Relaxed point defects in Ag2MgSnS4 (I-42m)

Each is one defect in a periodic cell, named by the atoms that it adds and removes. Nearby atoms may have rearranged, and its site needn't be the most stable one. Unless it was free, the lattice is the bulk crystal's, which may come from another functional.

One S vacancy (Ag12Mg6S23Sn6, charge +2), loosely relaxed in r2SCAN:
47
Lattice="2.8288 -8.4864 -5.9737 2.8288 8.4864 -5.9737 8.4864 -2.8288 5.9737" pbc="T T T"
Ag 5.646 -2.99 -8.95
Ag 8.855 -0.461 -8.486
Ag 5.265 3.151 -8.522
S 4.128 -4.381 -7.438
S 4.221 1.269 -7.385
S 6.997 -1.509 -7.287
Sn 6.255 -5.043 -6.653
Mg 2.886 -2.755 -6.016
Mg 8.669 -2.682 -5.857
Sn 5.682 0.028 -5.913
Mg 8.495 2.842 -5.885
S 7.17 -4.223 -4.613
S 4.316 -1.427 -4.567
S 4.266 4.235 -4.613
S 12.675 -4.362 -4.541
S 7.008 1.46 -4.494
S 10.016 -1.268 -4.43
Ag 2.737 -0.077 -3.178
Ag 8.47 -5.702 -2.999
Ag 5.702 -2.88 -3.044
Ag 11.254 -2.947 -2.996
Ag 8.427 0.07 -2.921
Ag 5.547 2.893 -2.849
S 7.065 -1.468 -1.452
S 4.072 1.321 -1.501
S 9.861 -9.835 -1.405
S 9.817 -4.268 -1.411
S 4.285 -4.188 -1.367
S 1.508 -1.419 -1.432
S 9.906 1.491 -1.44
S 7.113 4.275 -1.376
S 7.122 -7.069 -1.327
Mg 10.939 5.264 -0.37
Mg 5.647 -0.001 -0.085
Mg 11.301 -0.025 -0.073
Sn 2.846 -2.823 0.019
Sn 8.445 -2.842 -0.023
Sn 8.437 2.754 -0.003
Sn 8.56 -8.424 0.086
S 9.854 -1.426 1.334
S 10.066 -7.085 1.404
S 4.147 -1.306 1.371
S 7.012 1.398 1.368
S 7.095 -4.188 1.476
Ag 8.59 -5.666 2.926
Ag 5.573 -2.721 2.931
Ag 8.392 -0.097 2.861

One S vacancy (Ag12Mg6S23Sn6, charge -2), loosely relaxed in r2SCAN:
47
Lattice="2.8288 -8.4864 -5.9737 2.8288 8.4864 -5.9737 8.4864 -2.8288 5.9737" pbc="T T T"
Ag 5.779 -2.935 -8.806
S 7.117 -1.202 -7.482
S 4.353 1.439 -7.5
S 4.317 -4.272 -7.225
Mg 8.439 -2.83 -6.099
Sn 5.653 0.043 -6.007
Mg 8.497 2.767 -5.981
Mg 2.848 -2.853 -5.908
Sn 11.353 -0.047 -5.927
Sn 5.435 -5.884 -5.606
S 7.079 -4.241 -4.651
S 9.898 -1.465 -4.584
S 4.279 -1.341 -4.558
S 4.156 4.293 -4.632
S 12.658 -4.334 -4.495
S 6.993 1.417 -4.522
Ag 3.377 -6.033 -3.581
Ag 5.426 -7.814 -3.256
Ag 8.403 -5.638 -3.023
Ag 5.619 -2.944 -2.983
Ag 8.4 -0.084 -3.007
Ag 5.436 2.92 -2.983
Ag 11.264 -2.829 -2.889
Ag 2.888 0.118 -2.911
S 4.354 -4.71 -1.721
S 1.404 -1.37 -1.453
S 9.83 1.417 -1.462
S 7.128 4.211 -1.464
S 9.954 -9.877 -1.376
S 7.175 -7.11 -1.318
S 9.827 -4.269 -1.329
S 6.989 -1.45 -1.34
S 4.187 1.524 -1.266
Mg 11.08 5.36 -0.177
Sn 3.084 -2.845 -0.054
Mg 11.35 0.009 -0.079
Sn 8.433 -2.824 0.037
Sn 8.456 2.796 -0.004
Mg 5.584 0.06 0.1
S 9.903 -1.423 1.348
S 10.002 -7.248 1.51
S 7.032 -4.211 1.453
S 7.14 1.421 1.459
S 4.137 -1.012 1.694
Ag 5.56 -2.646 2.909
Ag 8.567 -5.691 2.95
Ag 8.67 0.046 3.05

One S vacancy (Ag12Mg6S23Sn6, charge +1, atomic moments summing to 0.7 μB), relaxed in r2SCAN:
47
Lattice="2.8288 -8.4864 -5.9737 2.8288 8.4864 -5.9737 8.4864 -2.8288 5.9737" pbc="T T T"
Ag 5.531 -2.948 -8.977
Ag 8.849 -0.456 -8.49
Ag 5.257 3.167 -8.507
S 4.096 -4.376 -7.389
S 4.204 1.288 -7.37
S 6.988 -1.497 -7.3
Sn 6.43 -4.885 -6.823
Mg 2.905 -2.784 -6.011
Sn 5.681 0.021 -5.927
Sn 5.644 5.66 -5.945
Mg 8.613 -2.726 -5.812
S 12.643 -4.326 -4.573
S 4.307 -1.412 -4.569
S 7.069 1.429 -4.55
S 4.258 4.241 -4.582
S 7.167 -4.238 -4.548
S 10.008 -1.285 -4.442
Ag 5.712 -2.864 -3.055
Ag 2.787 -0.019 -3.145
Ag 8.488 -5.697 -2.992
Ag 11.239 -2.944 -2.982
Ag 8.43 0.043 -2.92
Ag 5.637 2.776 -2.919
S 4.12 1.284 -1.466
S 9.846 -9.834 -1.428
S 9.833 -4.273 -1.379
S 4.277 -4.161 -1.368
S 7.065 -1.466 -1.425
S 1.498 -1.427 -1.447
S 9.891 1.478 -1.418
S 7.099 4.262 -1.374
S 7.139 -7.073 -1.336
Mg 10.912 5.249 -0.422
Mg 5.624 -0.002 -0.08
Mg 5.679 -5.63 0.046
Sn 8.457 -2.837 -0.015
Mg 11.297 -0.013 -0.033
Sn 8.406 2.753 0.001
Sn 8.557 -8.438 0.082
S 10.037 -7.088 1.417
S 9.852 -1.428 1.356
S 4.142 -1.335 1.383
S 7.013 1.379 1.373
S 7.092 -4.195 1.467
Ag 8.562 -5.679 2.944
Ag 5.566 -2.75 2.941
Ag 8.437 -0.052 2.888

One S vacancy (Ag12Mg6S23Sn6, charge -1, atomic moments summing to 0.6 μB), relaxed in r2SCAN:
47
Lattice="2.8288 -8.4864 -5.9737 2.8288 8.4864 -5.9737 8.4864 -2.8288 5.9737" pbc="T T T"
Ag 5.727 -2.944 -8.759
S 7.142 -1.229 -7.514
S 4.428 1.49 -7.538
S 4.321 -4.33 -7.188
Mg 8.447 -2.822 -6.07
Sn 5.693 0.048 -6.035
Sn 5.648 5.654 -5.973
Mg 2.861 -2.853 -5.924
Sn 5.457 -5.853 -5.51
S 7.087 -4.203 -4.585
S 9.905 -1.458 -4.585
S 4.289 -1.316 -4.597
S 4.181 4.249 -4.585
S 12.653 -4.398 -4.512
S 7.009 1.444 -4.542
Ag 3.436 -5.904 -3.354
Ag 5.412 -7.901 -3.334
Ag 8.429 -5.632 -2.989
Ag 5.645 -2.85 -3.012
Ag 8.446 -0.046 -3.036
Ag 11.33 -2.788 -2.922
Ag 2.948 0.153 -2.947
Ag 5.488 2.822 -2.915
S 1.447 -1.389 -1.472
S 9.849 1.438 -1.456
S 9.91 -9.888 -1.448
S 7.038 -7.084 -1.417
S 4.242 -4.273 -1.434
S 9.892 -4.243 -1.366
S 7.058 -1.43 -1.355
S 7.108 4.19 -1.435
S 4.154 1.495 -1.201
Mg 10.929 5.254 -0.314
Mg 11.356 -0.009 -0.121
Sn 8.495 -8.482 0.013
Mg 5.66 -5.648 0.005
Sn 8.493 -2.821 0.012
Sn 8.404 2.735 0.016
Mg 5.586 -0.012 0.056
S 9.941 -1.412 1.347
S 7.108 -4.217 1.444
S 10.067 -7.244 1.508
S 4.046 -1.279 1.521
S 7.082 1.358 1.48
Ag 8.586 -5.742 2.913
Ag 5.581 -2.744 2.908
Ag 8.668 0.037 3.046

One Ag vacancy (Ag11Mg6S24Sn6, charge -1), relaxed in r2SCAN:
47
Lattice="2.8288 -8.4864 -5.9737 2.8288 8.4864 -5.9737 8.4864 -2.8288 5.9737" pbc="T T T"
Ag 5.665 -2.773 -8.961
S 4.288 -4.251 -7.397
S 7.065 -1.366 -7.365
S 4.389 1.486 -7.413
Mg 2.854 -8.429 -5.951
Sn 5.623 -5.683 -5.956
Mg 8.493 -2.822 -5.984
Sn 5.627 0.024 -5.982
Mg 2.884 2.805 -6.003
Mg 8.435 2.848 -6.006
S 7.051 -4.259 -4.589
S 12.693 -4.221 -4.567
S 4.284 -1.433 -4.569
S 9.947 -1.41 -4.582
S 7.069 1.367 -4.551
S 4.25 4.291 -4.561
S 4.162 -6.921 -4.528
Ag 5.557 -8.402 -3.058
Ag 8.471 -5.665 -2.987
Ag 2.831 -0.047 -2.99
Ag 8.514 -0.035 -2.979
Ag 5.651 2.825 -3.014
Ag 5.594 -2.94 -2.915
Ag 11.383 -2.732 -2.894
S 9.85 -9.887 -1.419
S 7.068 -7.101 -1.408
S 4.098 -4.32 -1.446
S 9.895 -4.224 -1.408
S 7.085 -1.465 -1.407
S 1.407 -1.444 -1.388
S 4.218 1.435 -1.412
S 9.896 1.436 -1.403
S 7.095 4.208 -1.413
Sn 8.508 -8.451 0.016
Mg 11.295 -5.708 0.024
Sn 2.849 -2.854 -0.028
Sn 8.493 -2.844 0.005
Mg 5.659 -0.001 -0.008
Sn 8.51 2.84 0
S 9.97 -7.207 1.442
S 7.101 -4.25 1.402
S 4.196 -1.411 1.403
S 9.893 -1.435 1.397
S 7.108 1.436 1.396
Ag 8.569 -5.741 2.925
Ag 5.642 -2.829 2.951
Ag 8.489 -0.009 3.01

One Sn vacancy (Ag12Mg6S24Sn5, charge -4), relaxed in r2SCAN:
47
Lattice="2.8288 -8.4864 -5.9737 2.8288 8.4864 -5.9737 8.4864 -2.8288 5.9737" pbc="T T T"
Mg 5.635 0.001 -11.8
Ag 5.809 -2.73 -8.86
Ag 8.367 -0.156 -8.932
Ag 5.538 2.818 -8.853
S 4.229 -4.281 -7.416
S 7.026 -1.342 -7.304
S 4.312 1.405 -7.307
Mg 8.394 -2.744 -6.081
Sn 5.64 -5.633 -5.987
Sn 11.258 -0.001 -5.958
Mg 2.933 2.753 -6.041
Sn 5.666 5.62 -5.963
Mg 2.892 -2.757 -5.93
Mg 8.424 2.76 -5.896
S 7.061 -4.269 -4.587
S 9.933 -1.463 -4.594
S 4.234 -1.397 -4.63
S 7.089 1.404 -4.591
S 4.245 4.28 -4.561
S 4.274 -6.997 -4.52
S 12.658 -4.29 -4.482
Ag 5.566 -2.703 -3.085
Ag 2.886 -0.153 -3.053
Ag 8.48 0.097 -3.099
Ag 5.743 2.737 -3.08
Ag 8.464 -5.683 -3.013
Ag 11.344 2.802 -2.961
Ag 8.449 5.623 -3.008
Ag 11.396 -2.663 -2.852
S 7.161 -1.453 -1.465
S 4.171 1.457 -1.459
S 9.862 -9.925 -1.356
S 7.084 -7.102 -1.433
S 4.277 -4.184 -1.39
S 9.862 -4.241 -1.438
S 9.897 1.425 -1.357
S 7.073 4.214 -1.38
S 1.399 -1.406 -1.308
Mg 5.667 -0.003 -0.152
Sn 8.53 -2.82 -0.01
Sn 8.501 2.844 -0.006
S 9.873 -7.088 1.344
S 4.266 -1.396 1.335
S 7.067 1.4 1.343
S 7.13 -4.215 1.394
S 9.878 -1.414 1.419
Ag 8.439 -0.04 2.996

One Sn vacancy (Ag12Mg6S24Sn5, charge -3, atomic moments summing to 0.7 μB), relaxed in r2SCAN:
47
Lattice="2.8288 -8.4864 -5.9737 2.8288 8.4864 -5.9737 8.4864 -2.8288 5.9737" pbc="T T T"
Mg 5.637 -0.007 -11.826
Ag 5.806 -2.739 -8.953
Ag 8.406 -0.12 -8.943
Ag 5.534 2.82 -8.928
S 4.239 -4.274 -7.423
S 7.063 -1.403 -7.38
S 4.327 1.413 -7.349
Sn 5.645 -5.629 -5.994
Mg 2.908 -2.73 -5.953
Mg 8.374 -2.744 -5.984
Sn 11.275 0.017 -5.961
Mg 2.94 2.693 -5.971
Mg 8.436 2.751 -5.906
Sn 5.666 5.601 -5.947
S 4.334 -1.291 -4.79
S 7.031 1.351 -4.683
S 4.279 -7.012 -4.54
S 12.648 -4.287 -4.482
S 6.981 -4.232 -4.535
S 9.898 -1.373 -4.546
S 4.299 4.221 -4.509
Ag 5.362 -2.619 -3.055
Ag 8.448 0.244 -3.065
Ag 8.463 -5.623 -3.022
Ag 2.98 -0.285 -3.047
Ag 5.851 2.683 -3.043
Ag 11.307 2.812 -2.951
Ag 8.454 5.594 -2.973
Ag 11.394 -2.609 -2.919
S 7.133 -1.441 -1.474
S 4.179 1.445 -1.455
S 9.856 -9.921 -1.35
S 7.1 -7.092 -1.437
S 4.256 -4.21 -1.396
S 9.871 -4.207 -1.449
S 1.414 -1.434 -1.316
S 9.92 1.403 -1.307
S 7.055 4.215 -1.328
Mg 5.654 -0.013 -0.116
Sn 8.501 -2.82 -0.023
Sn 8.485 2.816 0.025
S 9.88 -7.052 1.352
S 7.11 -4.223 1.392
S 4.257 -1.429 1.367
S 7.058 1.39 1.386
S 9.895 -1.496 1.452
Ag 8.476 -0.061 2.989

One interstitial S atom (Ag12Mg6S25Sn6, charge -2), loosely relaxed in r2SCAN:
49
Lattice="2.8288 -8.4864 -5.9737 2.8288 8.4864 -5.9737 8.4864 -2.8288 5.9737" pbc="T T T"
Ag 5.609 2.61 -9.217
Ag 5.865 -2.794 -8.902
S 10.154 -1.141 -8.059
S 4.305 -4.207 -7.443
S 6.969 -1.096 -7.43
S 4.212 1.443 -7.382
Mg 8.778 -2.509 -6.385
Sn 5.714 -5.597 -6.046
Sn 5.505 0.008 -5.925
Mg 8.284 2.983 -5.821
Mg 3.016 8.273 -5.771
S 7.206 -4.097 -4.876
S 4.266 4.288 -4.692
S 4.547 -7.13 -4.557
S 12.692 -4.399 -4.498
S 4.189 -1.466 -4.516
S 9.922 -1.375 -4.505
S 6.912 1.403 -4.508
Ag 8.355 -5.586 -3.161
Ag 11.146 2.729 -3.208
Ag 5.737 -3.017 -3.076
Ag 11.345 -2.815 -3.021
Ag 8.467 0.041 -3.029
Ag 5.663 3.059 -2.955
Ag 2.76 -0.036 -2.935
Ag 5.783 -7.66 -2.556
S 4.158 -4.401 -1.616
S 1.256 -1.534 -1.561
S 7.104 -1.506 -1.508
S 4.225 1.485 -1.533
S 9.923 -4.221 -1.429
S 9.875 1.38 -1.399
S 7.329 4.144 -1.445
S 10.486 -9.74 -0.963
S 7.29 -6.446 -1.014
Sn 2.793 -2.897 -0.304
Sn 8.403 -8.563 -0.18
Mg 5.576 -0.091 -0.155
Mg 11.263 -5.731 0.002
Sn 8.469 -2.876 -0.045
Mg 11.284 -0.013 0.001
Sn 8.459 2.696 0.051
S 4.138 -1.575 1.04
S 9.835 -7.165 1.379
S 9.868 -1.473 1.362
S 6.975 1.31 1.395
S 6.984 -4.042 1.475
Ag 8.425 -0.067 2.933
Ag 6.424 -2.696 3.397

One interstitial S atom (Ag12Mg6S25Sn6, charge -1, atomic moments summing to 0.8 μB), loosely relaxed in r2SCAN:
49
Lattice="2.8288 -8.4864 -5.9737 2.8288 8.4864 -5.9737 8.4864 -2.8288 5.9737" pbc="T T T"
Ag 5.603 2.687 -9.151
Ag 5.777 -2.847 -8.992
S 10.064 -1.216 -7.915
S 4.314 -4.203 -7.403
S 6.921 -1.226 -7.435
S 4.234 1.433 -7.4
Mg 8.716 -2.581 -6.24
Sn 11.249 -0.06 -6.092
Sn 5.744 -5.583 -6.026
Sn 5.548 0.031 -5.944
Mg 8.355 2.989 -5.862
Mg 3.005 8.354 -5.832
S 7.195 -4.101 -4.791
S 4.292 4.292 -4.698
S 4.476 -7.061 -4.563
S 6.992 1.399 -4.556
S 12.701 -4.33 -4.546
S 4.229 -1.415 -4.521
S 9.955 -1.368 -4.454
Ag 11.21 2.715 -3.151
Ag 8.469 -5.541 -3.145
Ag 5.721 -2.952 -3.055
Ag 11.338 -2.86 -2.979
Ag 2.775 -0.014 -2.957
Ag 8.46 0.022 -3.007
Ag 5.636 2.951 -3.029
Ag 5.675 -7.94 -2.614
S 4.183 -4.346 -1.588
S 1.305 -1.501 -1.546
S 7.104 -1.483 -1.48
S 4.224 1.483 -1.507
S 9.903 -4.22 -1.393
S 9.891 1.39 -1.418
S 7.223 4.098 -1.449
S 10.348 -9.801 -1.161
S 7.221 -6.582 -1.18
Sn 2.823 -2.858 -0.259
Mg 5.615 -0.044 -0.135
Mg 11.305 -5.679 0.013
Sn 8.494 -2.82 -0.023
Mg 11.315 0 -0.021
Sn 8.499 2.728 0.025
S 4.175 -1.521 1.091
S 9.862 -7.14 1.347
S 9.896 -1.429 1.375
S 7.03 1.357 1.387
S 7.055 -4.09 1.463
Ag 8.522 0.044 2.934
Ag 6.125 -2.786 3.315

One interstitial Ag atom (Ag13Mg6S24Sn6, charge +1), relaxed in r2SCAN:
49
Lattice="2.8288 -8.4864 -5.9737 2.8288 8.4864 -5.9737 8.4864 -2.8288 5.9737" pbc="T T T"
Mg 5.669 -0.007 -11.919
Ag 5.772 -2.79 -9.161
Ag 8.41 -0.068 -8.98
S 4.328 1.386 -7.5
S 7.021 -1.425 -7.389
S 4.52 -4.04 -7.282
Mg 2.908 2.843 -6.139
Mg 8.501 -2.798 -5.998
Sn 5.663 0.025 -6.015
Sn 5.793 -5.633 -5.919
Mg 2.875 -2.783 -5.898
Sn 11.224 -0.016 -5.913
S 4.31 4.239 -4.681
S 4.313 -7.022 -4.61
S 12.688 -4.252 -4.579
S 7.045 1.444 -4.634
S 7.183 -4.264 -4.517
S 9.847 -1.387 -4.505
S 4.277 -1.303 -4.54
Ag 5.694 -2.801 -3.109
Ag 2.922 -5.624 -3.002
Ag 11.302 -2.803 -3.018
Ag 8.39 0.076 -3.01
Ag 5.727 2.91 -3.03
Ag 8.429 -5.701 -2.822
Ag 2.87 -0.031 -2.834
Ag 11.319 -8.438 -1.657
S 9.971 -4.294 -1.464
S 4.277 -4.153 -1.473
S 4.259 1.529 -1.49
S 9.847 1.463 -1.456
S 7.118 4.369 -1.525
S 9.668 -10.056 -1.355
S 7.029 -7.173 -1.414
S 7.126 -1.467 -1.446
S 1.377 -1.442 -1.429
Mg 5.654 -5.633 -0.065
Sn 8.539 -2.907 -0.12
Sn 2.849 -2.804 -0.077
Mg 5.647 0.014 -0.145
Sn 8.486 2.968 -0.133
S 10.126 -1.624 1.244
S 6.911 1.671 1.233
S 7.17 -4.263 1.329
S 4.198 -1.343 1.304
S 9.902 -7.134 1.376
Ag 8.544 0.048 1.563
Ag 5.639 -2.843 2.688
Ag 8.519 -5.714 2.945

One interstitial Mg atom (Ag12Mg7S24Sn6, charge +1, atomic moments summing to 0.7 μB), relaxed in r2SCAN:
49
Lattice="2.8288 -8.4864 -5.9737 2.8288 8.4864 -5.9737 8.4864 -2.8288 5.9737" pbc="T T T"
Ag 5.654 -2.782 -8.998
Ag 8.393 0.007 -8.927
S 4.303 -4.222 -7.41
S 7.021 -1.407 -7.353
S 4.335 1.419 -7.411
Sn 5.66 -5.603 -5.982
Mg 2.852 -2.899 -5.984
Sn 5.616 -0.033 -5.962
Mg 8.409 2.741 -5.969
Mg 8.474 -2.773 -5.94
Mg 3.082 2.854 -5.918
S 4.293 -7.031 -4.603
S 7.092 -4.267 -4.553
S 4.165 -1.368 -4.571
S 6.991 1.358 -4.551
S 12.765 -4.142 -4.548
S 9.958 -1.4 -4.544
S 4.347 4.344 -4.515
Ag 5.584 -2.836 -3.108
Ag 8.432 -0.07 -3.053
Ag 8.394 -5.734 -2.977
Ag 2.966 -5.64 -2.959
Ag 5.726 2.865 -2.982
Ag 11.308 -2.788 -2.902
Ag 2.804 -0.027 -2.907
S 10.006 -4.443 -1.565
S 4.174 1.535 -1.493
S 9.863 -9.866 -1.442
S 7.056 -7.14 -1.39
S 4.284 -4.171 -1.392
S 1.387 -1.48 -1.424
S 6.991 -1.391 -1.365
S 7.074 4.33 -1.431
S 9.862 1.437 -1.291
Mg 0.04 0.069 -0.056
Mg 5.424 0.055 -0.083
Sn 8.496 -8.485 0.005
Sn 8.463 -3.214 -0.002
Sn 2.864 -2.787 -0.011
Mg 8.481 -0.093 -0.012
Sn 8.508 3.077 0
S 9.964 -1.381 1.341
S 7.125 1.452 1.28
S 9.937 -7.158 1.415
S 4.181 -1.361 1.425
S 6.921 -4.457 1.556
Ag 8.553 -5.741 2.942
Ag 5.674 -2.767 2.904
Ag 8.555 -0.026 3.042

One interstitial Sn atom (Ag12Mg6S24Sn7, charge +2), relaxed in r2SCAN:
49
Lattice="2.8288 -8.4864 -5.9737 2.8288 8.4864 -5.9737 8.4864 -2.8288 5.9737" pbc="T T T"
Ag 6.283 -3.252 -8.425
S 4.268 1.32 -7.524
S 7.103 -1.268 -7.286
S 4.269 -4.359 -7.235
Mg 8.479 2.794 -5.976
Mg 2.798 -2.816 -5.881
Mg 8.447 -2.728 -5.871
Sn 5.575 0.041 -5.945
Sn 11.329 -0.007 -5.938
Mg 2.835 8.381 -5.914
Sn 5.744 -5.781 -5.837
S 4.142 4.386 -4.778
S 12.489 -4.345 -4.702
S 6.915 1.5 -4.563
S 4.25 -7.12 -4.526
S 7.088 -4.296 -4.516
S 4.223 -1.362 -4.527
S 9.924 -1.35 -4.505
Ag 8.371 0.071 -3.108
Ag 5.35 2.937 -3.11
Ag 8.556 -5.742 -2.996
Ag 2.887 -5.645 -2.969
Ag 11.237 -2.903 -3.033
Ag 5.621 -2.845 -3.044
Ag 2.736 0.096 -3.01
Ag 11.328 2.77 -2.981
Ag 5.717 -8.44 -2.942
S 6.824 4.502 -1.681
S 7.129 -1.489 -1.505
S 1.415 -1.415 -1.467
S 9.704 1.529 -1.495
S 7.147 -7.096 -1.385
S 9.913 -4.302 -1.42
S 4.256 -4.224 -1.419
S 4.231 1.431 -1.437
S 9.772 -10.076 -1.312
Sn 8.199 3.087 -0.399
Mg 11.341 -0.013 -0.311
Sn 8.439 -2.93 -0.101
Sn 2.906 -2.738 -0.103
Mg 5.728 -0.05 -0.128
S 9.88 -1.439 1.223
S 7.099 1.562 1.201
S 4.214 -1.311 1.33
S 9.907 -7.135 1.44
S 7.116 -4.272 1.394
Sn 9.726 1.48 1.867
Ag 5.686 -2.747 2.751
Ag 8.921 -0.812 3.474

One interstitial Sn atom (Ag12Mg6S24Sn7, charge +1, atomic moments summing to 0.6 μB), loosely relaxed in r2SCAN:
49
Lattice="2.8288 -8.4864 -5.9737 2.8288 8.4864 -5.9737 8.4864 -2.8288 5.9737" pbc="T T T"
Ag 6.342 -3.263 -8.407
S 4.206 1.386 -7.45
S 4.211 -4.3 -7.363
S 7.101 -1.26 -7.255
Mg 8.476 2.781 -6.012
Mg 2.811 -2.814 -5.938
Sn 5.545 0.051 -5.944
Mg 2.831 8.336 -5.911
Sn 5.717 -5.757 -5.788
Mg 8.474 -2.714 -5.849
S 4.15 4.418 -4.769
S 12.432 -4.319 -4.723
S 6.916 1.502 -4.588
S 4.187 -7.236 -4.476
S 7.196 -4.243 -4.463
S 4.213 -1.378 -4.538
S 9.945 -1.32 -4.501
Ag 5.647 -2.853 -3.07
Ag 8.339 0.051 -3.114
Ag 5.335 2.915 -3.12
Ag 8.562 -5.752 -2.989
Ag 2.893 -5.7 -2.965
Ag 11.249 -2.858 -3.002
Ag 2.764 0.111 -2.998
Ag 5.725 -8.461 -2.94
S 6.812 4.5 -1.685
S 9.705 1.552 -1.578
S 4.265 -4.231 -1.451
S 7.126 -1.492 -1.499
S 1.438 -1.43 -1.468
S 7.165 -7.116 -1.392
S 9.913 -4.292 -1.429
S 4.263 1.405 -1.438
S 9.78 -10.091 -1.312
Sn 8.19 3.052 -0.425
Mg 11.238 0.053 -0.224
Sn 8.437 -2.94 -0.096
Sn 2.932 -2.752 -0.096
Mg 5.724 -0.049 -0.148
Sn 8.533 -8.492 0.036
S 9.853 -1.465 1.246
S 7.083 1.551 1.179
S 4.245 -1.319 1.331
S 9.954 -7.134 1.424
S 7.1 -4.299 1.377
Sn 9.681 1.566 1.959
Ag 5.691 -2.773 2.76
Ag 8.547 -5.703 2.955
Ag 8.914 -0.815 3.469

S in place of one Ag atom (Ag11Mg6S25Sn6, charge +1), loosely relaxed in r2SCAN:
48
Lattice="2.8288 -8.4864 -5.9737 2.8288 8.4864 -5.9737 8.4864 -2.8288 5.9737" pbc="T T T"
Ag 5.695 -2.657 -8.957
Ag 8.32 0.121 -8.965
S 4.285 -4.248 -7.515
S 7.065 -1.337 -7.307
S 4.336 1.44 -7.257
Sn 5.767 -5.517 -6.127
Mg 2.976 -2.705 -6.139
Sn 11.171 -0.155 -6.102
Mg 8.49 -2.828 -5.946
Sn 5.655 0.028 -5.865
Mg 2.859 2.806 -5.884
Sn 5.668 5.634 -5.851
Mg 8.463 2.8 -5.821
S 4.111 -6.91 -4.781
S 12.648 -4.227 -4.559
S 7.009 -4.226 -4.541
S 4.314 -1.49 -4.523
S 9.965 -1.454 -4.505
S 4.234 4.289 -4.456
S 7.095 1.321 -4.418
S 2.9 -5.491 -3.812
Ag 8.414 5.591 -3.117
Ag 8.441 -5.674 -3.027
Ag 2.863 -0.083 -3.019
Ag 5.683 2.831 -2.973
Ag 8.546 -0.094 -2.884
Ag 11.396 2.809 -2.887
Ag 5.574 -2.914 -2.821
Ag 11.421 -2.794 -2.805
S 9.82 -9.911 -1.518
S 7.05 -7.055 -1.379
S 9.83 -4.239 -1.431
S 4.214 1.4 -1.418
S 9.92 1.408 -1.355
S 7.095 4.231 -1.39
S 7.081 -1.482 -1.34
S 1.5 -1.441 -1.342
S 4.208 -4.274 -1.208
Mg 11.159 5.541 -0.137
Mg 5.654 -0.013 0.032
Sn 8.481 2.815 0
Sn 8.498 -2.854 0.051
S 9.982 -7.157 1.141
S 7.08 1.441 1.408
S 7.195 -4.318 1.49
S 9.888 -1.476 1.462
S 4.133 -1.31 1.494
Ag 8.458 -0.02 2.95

S in place of one Mg atom (Ag12Mg5S25Sn6, charge +2), loosely relaxed in r2SCAN:
48
Lattice="2.8288 -8.4864 -5.9737 2.8288 8.4864 -5.9737 8.4864 -2.8288 5.9737" pbc="T T T"
Ag 5.845 -2.834 -8.81
S 4.248 -4.181 -7.422
S 7.086 -1.232 -7.401
S 4.324 1.524 -7.282
Mg 8.482 -2.806 -6.085
Sn 5.605 -5.568 -5.944
Sn 5.641 0.013 -5.903
Mg 2.785 2.809 -5.872
Mg 8.491 2.77 -5.884
Sn 5.792 5.493 -5.79
S 13.099 -4.406 -4.934
S 10.057 -1.516 -4.708
S 4.12 -6.863 -4.586
S 7.059 -4.162 -4.621
S 4.208 -1.361 -4.514
S 7.097 1.306 -4.467
S 4.282 4.196 -4.447
Ag 11.168 2.6 -3.191
Ag 5.545 -8.195 -3.132
Ag 8.56 -0.31 -3.07
Ag 8.378 -5.569 -2.995
Ag 5.732 -2.741 -2.992
Ag 2.878 -5.541 -2.91
Ag 5.606 2.629 -2.923
Ag 2.718 -0.096 -2.811
Ag 10.994 -2.345 -2.597
S 9.891 -9.671 -1.578
S 7.076 4.21 -1.56
S 1.411 -1.861 -1.459
S 9.86 1.273 -1.491
S 7.053 -7.026 -1.417
S 4.355 -4.201 -1.362
S 9.824 -4.194 -1.39
S 7.074 -1.393 -1.309
S 4.111 1.4 -1.327
S 11.395 5 -0.361
Sn 8.461 2.773 -0.227
Sn 8.5 -8.454 -0.107
Mg 11.316 -5.602 -0.012
Sn 8.445 -2.834 0.075
Mg 5.644 0.06 0.084
S 9.94 -7.135 1.369
S 7.114 1.61 1.384
S 7.027 -4.196 1.505
S 9.865 -1.484 1.507
S 4.154 -1.374 1.51
Ag 8.519 0.153 2.895
Ag 5.691 -2.685 3.068

S in place of one Mg atom (Ag12Mg5S25Sn6, charge -2), loosely relaxed in r2SCAN:
48
Lattice="2.8288 -8.4864 -5.9737 2.8288 8.4864 -5.9737 8.4864 -2.8288 5.9737" pbc="T T T"
S 5.686 -1.029 -10.992
Ag 6.185 -3.187 -8.634
S 4.357 1.367 -7.491
S 4.279 -4.215 -7.352
S 7.247 -1.316 -7.386
Mg 8.61 -2.797 -5.974
Sn 5.717 -0.012 -6.039
Sn 5.11 5.999 -5.975
Sn 5.693 -5.563 -5.893
S 4.278 -6.937 -4.651
S 4.234 4.102 -4.663
S 10.054 -1.41 -4.578
S 4.306 -1.346 -4.62
S 7.077 1.37 -4.585
S 7.107 -4.094 -4.544
S 12.621 -4.867 -4.169
Ag 8.502 -0.104 -3.062
Ag 2.982 0.285 -3.127
Ag 5.703 -8.171 -3.024
Ag 8.44 -5.668 -3.026
Ag 3.115 -5.51 -2.973
Ag 11.394 -2.912 -3.024
Ag 5.747 2.903 -3.02
Ag 5.445 -2.937 -2.921
S 1.567 -1.395 -1.98
S 7.039 -1.441 -1.461
S 9.872 1.406 -1.503
S 9.845 -9.893 -1.438
S 9.856 -4.2 -1.403
S 4.274 1.578 -1.399
S 7.183 4.24 -1.421
S 7.059 -6.95 -1.308
S 4.023 -4.04 -1.196
Sn 8.547 -8.465 -0.098
Mg 5.51 -0.076 -0.055
Mg 11.31 -0.077 -0.143
Mg 11.3 -5.633 0.024
Mg 5.52 -5.512 -0.011
Sn 8.434 -2.803 -0.023
Sn 8.418 2.677 -0.032
S 9.81 -1.341 1.323
S 9.894 -7.11 1.384
S 7.004 -4.127 1.39
S 4.008 -1.37 1.366
S 6.958 1.327 1.366
Ag 8.404 -5.675 2.847
Ag 5.567 -2.601 2.9
Ag 8.411 0.052 3.075
